Relaxed surfaces of ZrB12 (Fm-3m)

Miller indices refer to the conventional cell with roughly a = 7.4 Å. A slab's termination, or an adsorbate's site, needn't be the most stable one. Unless it was free, the lattice is the bulk crystal's, which may come from another functional.

A (110) slab with N added as an adsorbate (B72NZr6), relaxed in RPBE with the first 49 atoms held:
79
Lattice="5.2633 0 0 0 14.8869 0 0 0 22.895" pbc="T T F"
B 5.122 3.708 6.325
B 5.186 11.18 6.257
Zr 0.05 7.349 6.567
B 2.503 7.429 6.985
B 4.603 2.377 7.127
B 4.492 9.911 7.132
B 4.577 12.484 7.074
B 4.454 4.966 7.227
B 1.043 2.89 7.276
B 0.929 4.69 7.273
B 0.98 10.242 7.26
B 1.049 12.003 7.251
B 2.334 0.007 7.369
B 3.673 13.769 7.729
B 3.685 1.109 7.758
B 3.551 8.679 7.822
B 1.835 1.514 7.929
B 1.745 6.075 7.91
B 3.519 6.181 7.892
B 1.756 8.81 7.873
B 1.828 13.388 7.918
B 5.063 11.161 8.18
B 5.104 3.722 8.265
B 0.986 14.88 8.642
B 0.883 7.456 8.779
B 4.428 7.453 8.811
B 4.521 14.877 8.811
Zr 2.613 3.911 9.024
Zr 2.647 11.076 9.17
B 3.569 13.583 9.626
B 1.78 1.335 9.707
B 3.574 1.294 9.67
B 1.739 6.171 9.746
B 1.743 8.736 9.719
B 3.538 8.739 9.7
B 1.777 13.556 9.699
B 3.537 6.161 9.753
B 5.23 11.147 9.835
B 5.243 3.73 9.939
B 2.652 14.878 10.456
B 2.665 7.462 10.56
B 0.893 12.437 10.649
B 4.358 12.448 10.642
B 0.852 2.387 10.688
B 4.321 2.428 10.725
B 0.855 5.053 10.696
B 0.888 9.873 10.676
B 4.357 9.87 10.695
B 4.326 5.026 10.769
Zr 5.253 7.513 11.206
Zr 0.031 14.722 11.439
B 3.378 3.735 11.585
B 3.458 11.148 11.582
B 1.741 11.159 11.624
B 1.65 3.731 11.749
B 2.785 14.865 12.131
B 2.842 7.454 12.214
B 0.803 2.204 12.449
B 0.811 5.218 12.476
B 0.862 9.779 12.516
B 4.404 12.388 12.457
B 0.892 12.525 12.459
B 4.329 9.958 12.609
B 4.203 2.62 12.653
B 4.233 4.849 12.661
B 0.304 3.711 13.009
B 1.644 0.851 13.093
B 1.593 6.602 13.137
B 1.641 8.353 13.13
B 3.472 13.621 13.097
B 1.739 13.881 13.197
B 3.337 6.14 13.316
B 3.39 8.705 13.278
B 3.322 1.353 13.361
B 0.166 11.175 13.395
Zr 2.57 11.444 13.875
B 2.699 7.43 14.139
B 2.9 0.155 14.356
N 2.76 13.62 14.528

A (110) slab with N added as an adsorbate (B72NZr6), relaxed in RPBE with the first 49 atoms held:
79
Lattice="5.2633 0 0 0 14.8869 0 0 0 22.895" pbc="T T F"
B 5.122 3.708 6.325
B 5.186 11.18 6.257
Zr 0.05 7.349 6.567
B 2.503 7.429 6.985
B 4.603 2.377 7.127
B 4.492 9.911 7.132
B 4.577 12.484 7.074
B 4.454 4.966 7.227
B 1.043 2.89 7.276
B 0.929 4.69 7.273
B 0.98 10.242 7.26
B 1.049 12.003 7.251
B 2.334 0.007 7.369
B 3.673 13.769 7.729
B 3.685 1.109 7.758
B 3.551 8.679 7.822
B 1.835 1.514 7.929
B 1.745 6.075 7.91
B 3.519 6.181 7.892
B 1.756 8.81 7.873
B 1.828 13.388 7.918
B 5.063 11.161 8.18
B 5.104 3.722 8.265
B 0.986 14.88 8.642
B 0.883 7.456 8.779
B 4.428 7.453 8.811
B 4.521 14.877 8.811
Zr 2.613 3.911 9.024
Zr 2.647 11.076 9.17
B 3.569 13.583 9.626
B 1.78 1.335 9.707
B 3.574 1.294 9.67
B 1.739 6.171 9.746
B 1.743 8.736 9.719
B 3.538 8.739 9.7
B 1.777 13.556 9.699
B 3.537 6.161 9.753
B 5.23 11.147 9.835
B 5.243 3.73 9.939
B 2.652 14.878 10.456
B 2.665 7.462 10.56
B 0.893 12.437 10.649
B 4.358 12.448 10.642
B 0.852 2.387 10.688
B 4.321 2.428 10.725
B 0.855 5.053 10.696
B 0.888 9.873 10.676
B 4.357 9.87 10.695
B 4.326 5.026 10.769
Zr 5.246 7.504 11.198
Zr 0.037 14.754 11.292
B 3.37 3.73 11.592
B 3.461 11.162 11.606
B 1.733 11.155 11.666
B 1.638 3.731 11.76
B 2.792 0.003 12.13
B 2.837 7.445 12.214
B 0.865 12.582 12.435
B 0.788 2.219 12.456
B 0.788 5.222 12.47
B 0.856 9.752 12.457
B 4.351 12.455 12.508
B 4.211 2.605 12.641
B 4.332 9.894 12.56
B 4.217 4.844 12.672
B 0.286 3.717 13.033
B 1.582 0.848 13.112
B 1.574 6.599 13.141
B 1.637 8.351 13.115
B 1.665 13.962 13.095
B 3.407 13.656 13.209
B 3.3 1.322 13.26
B 3.311 6.133 13.316
B 3.383 8.689 13.289
B 0.116 11.175 13.436
Zr 2.458 11.203 13.963
B 2.723 0.019 14.085
B 2.674 7.427 14.143
N 0.668 11.219 14.765
